Relaxed structures from a DFT study of the aqueous cleavage of the Si-Si bond of Si(OH)3-SiH3 (a cluster model of silicon) by HF; 1 further explicit water

They can include metastable forms and fragments. Learned potentials proposed many of the starting structures.

The reactants' complex (1 F, 9 H, 4 O and 2 Si atoms, singlet), relaxed in B3LYP-D4 in a continuum of water:
16
pbc="F F F"
O 1.801 0.491 2.004
Si 0.841 0.111 0.727
O 0.295 -1.419 0.94
O -0.53 1.057 0.683
Si 2.142 0.398 -1.196
F -1.949 -2.231 -0.443
O -2.868 -0.003 -0.26
H 1.463 0.391 2.909
H -0.456 -1.766 0.412
H -0.434 2.014 0.554
H 2.543 1.822 -1.349
H 1.353 -0.005 -2.39
H 3.366 -0.441 -1.125
H -2.386 -1.308 -0.407
H -3.098 0.383 -1.121
H -2.082 0.505 0.064

The products' complex (1 F, 9 H, 4 O and 2 Si atoms, singlet), relaxed in B3LYP-D4 in a continuum of water:
16
pbc="F F F"
O -1.375 -1.277 0.62
Si -0.194 -1.78 -0.381
O -0.627 -1.899 -1.945
O 1.092 -0.835 -0.191
Si -0.319 2.249 -0.851
F 0.166 -3.308 -0.013
O 1.667 0.362 2.099
H -2.229 -1.737 0.629
H 1.299 -0.409 0.689
H 1.742 -0.249 2.85
H -0.972 3.546 -1.162
H -0.953 1.184 -1.666
H 1.124 2.338 -1.179
H -0.868 -1.093 -2.426
H -0.491 1.949 0.59
H 0.938 0.958 2.337

An intermediate (1 F, 9 H, 4 O and 2 Si atoms, singlet), relaxed in B3LYP-D4 in a continuum of water:
16
pbc="F F F"
O 0.722 0.854 1.41
Si 0.257 -0.672 0.925
O -0.974 -1.406 1.776
O -1.316 0.281 0.022
Si 0.776 -1.384 -1.245
F 1.514 -1.496 1.713
O -0.762 2.611 -1.098
H 1.547 0.867 1.919
H -0.67 -2.052 2.43
H -2.084 0.409 0.604
H 2.128 -2 -1.333
H 0.731 -0.247 -2.205
H -0.214 -2.396 -1.706
H -1.115 1.172 -0.398
H 0.086 2.939 -0.759
H -0.626 2.52 -2.055

An intermediate (1 F, 9 H, 4 O and 2 Si atoms, singlet), relaxed in B3LYP-D4 in a continuum of water:
16
pbc="F F F"
O -1.004 1.371 -0.287
Si -0.733 1.264 1.342
O -0.303 -0.233 1.699
O -1.987 1.807 2.215
Si 1.958 -1.707 -0.028
F 0.424 2.33 1.673
O -0.439 -0.276 -2.134
H -0.692 0.387 -1.378
H 0.458 -0.722 1.178
H -2.814 1.303 2.247
H 2.178 -3.209 -0.077
H 1.63 -1.564 -1.533
H 3.404 -1.26 -0.157
H -1.28 2.218 -0.676
H 0.37 -0.796 -1.835
H -1.171 -0.913 -2.248
